Relaxed crystal structures

LiN (P4/mmm), relaxed in r2SCAN:
{"group": "P4/mmm", "cell": {"a": 2.942, "c": 4.892}, "sites": [["Li", "1c", 0.5, 0.5, 0], ["Li", "1b", 0, 0, 0.5], ["N", "2g", 0, 0, 0.1256]]}

LiN (I-4m2), relaxed in r2SCAN:
{"group": "I-4m2", "cell": {"a": 2.899, "c": 18.327}, "sites": [["Li", "2a", 0, 0, 0], ["Li", "2c", 0, 0.5, 0.25], ["Li", "4e", 0, 0, 0.6247], ["N", "4e", 0, 0, 0.0999], ["N", "4e", 0, 0, 0.1677]]}

Li3N4 (I4/mmm), relaxed in r2SCAN:
{"group": "I4/mmm", "cell": {"a": 3.017, "c": 16.583}, "sites": [["Li", "2a", 0, 0, 0], ["Li", "4e", 0, 0, 0.6951], ["N", "4e", 0, 0, 0.1109], ["N", "4e", 0, 0, 0.1831]]}

Li2N3 (Pm-3), relaxed in r2SCAN:
{"group": "Pm-3", "cell": {"a": 4.936}, "sites": [["Li", "1a", 0, 0, 0], ["Li", "3c", 0, 0.5, 0.5], ["N", "6f", 0.1201, 0, 0.5]]}

LiN (Pmmm), relaxed in r2SCAN:
{"group": "Pmmm", "cell": {"a": 2.864, "b": 2.901, "c": 13.467}, "sites": [["Li", "1a", 0, 0, 0], ["Li", "1c", 0, 0, 0.5], ["Li", "2t", 0.5, 0.5, 0.1692], ["Li", "2r", 0, 0.5, 0.3395], ["N", "2q", 0, 0, 0.1358], ["N", "2q", 0, 0, 0.2281], ["N", "2t", 0.5, 0.5, 0.4533]]}

LiN (Amm2), no spin, relaxed in r2SCAN:
{"group": "Amm2", "cell": {"a": 2.895, "b": 2.835, "c": 26.388}, "sites": [["Li", "2a", 0, 0, 0], ["Li", "2a", 0, 0, 0.1636], ["Li", "2a", 0, 0, 0.4134], ["Li", "2a", 0, 0, 0.7453], ["Li", "2b", 0.5, 0, 0.0818], ["Li", "2b", 0.5, 0, 0.8257], ["N", "2a", 0, 0, 0.5581], ["N", "2a", 0, 0, 0.6058], ["N", "2b", 0.5, 0, 0.2215], ["N", "2b", 0.5, 0, 0.2694], ["N", "2b", 0.5, 0, 0.8958], ["N", "2b", 0.5, 0, 0.9429]]}

NaLi3N4 (Pmmm), relaxed in r2SCAN:
{"group": "Pmmm", "cell": {"a": 5.909, "b": 2.958, "c": 4.941}, "sites": [["Li", "1c", 0, 0, 0.5], ["Li", "2k", 0.2417, 0.5, 0], ["Na", "1h", 0.5, 0.5, 0.5], ["N", "2q", 0, 0, 0.1258], ["N", "2s", 0.5, 0, 0.1251]]}

NaLi3N4 (Pmmm), no spin, relaxed in r2SCAN:
{"group": "Pmmm", "cell": {"a": 2.953, "b": 4.943, "c": 5.925}, "sites": [["Na", "1a", 0, 0, 0], ["Li", "1d", 0.5, 0, 0.5], ["Li", "2r", 0, 0.5, 0.2584], ["N", "2o", 0.5, 0.375, 0], ["N", "2p", 0.5, 0.3743, 0.5]]}

NaLi3N4 (Cmmm), relaxed in r2SCAN:
{"group": "Cmmm", "cell": {"a": 5.926, "b": 9.895, "c": 2.942}, "sites": [["Li", "2a", 0, 0, 0], ["Li", "4f", 0.25, 0.25, 0.5], ["Na", "2c", 0.5, 0, 0.5], ["N", "4i", 0, 0.1868, 0], ["N", "4i", 0, 0.312, 0]]}

NaLi3N4 (Cmmm), no spin, relaxed in r2SCAN:
{"group": "Cmmm", "cell": {"a": 5.541, "b": 9.108, "c": 2.963}, "sites": [["Na", "2a", 0, 0, 0], ["Li", "2c", 0.5, 0, 0.5], ["Li", "4i", 0, 0.2652, 0], ["N", "8q", 0.2485, 0.1809, 0.5]]}

NaLi3N4 (Pmma), no spin, relaxed in r2SCAN:
{"group": "Pmma", "cell": {"a": 9.855, "b": 2.958, "c": 5.893}, "sites": [["Li", "2e", 0.25, 0, 0.0311], ["Na", "2f", 0.25, 0.5, 0.5384], ["Li", "4j", 0.0048, 0.5, 0.2419], ["N", "4i", 0.0631, 0, -0.0002], ["N", "4i", 0.0627, 0, 0.5016]]}

NaLi3N4 (Pm), relaxed in r2SCAN:
{"group": "Pm", "cell": {"a": 4.992, "b": 2.953, "c": 5.694, "beta": 110.28}, "sites": [["Na", "1a", 0, 0, 0], ["Li", "1a", 0.477, 0, 0.645], ["Li", "1a", 0.5229, 0, 0.169], ["Li", "1b", 0.0075, 0.5, 0.5113], ["N", "1b", 0.3333, 0.5, 0.855], ["N", "1b", 0.3382, 0.5, 0.3589], ["N", "1b", 0.6004, 0.5, 0.9351], ["N", "1b", 0.6067, 0.5, 0.4426]]}
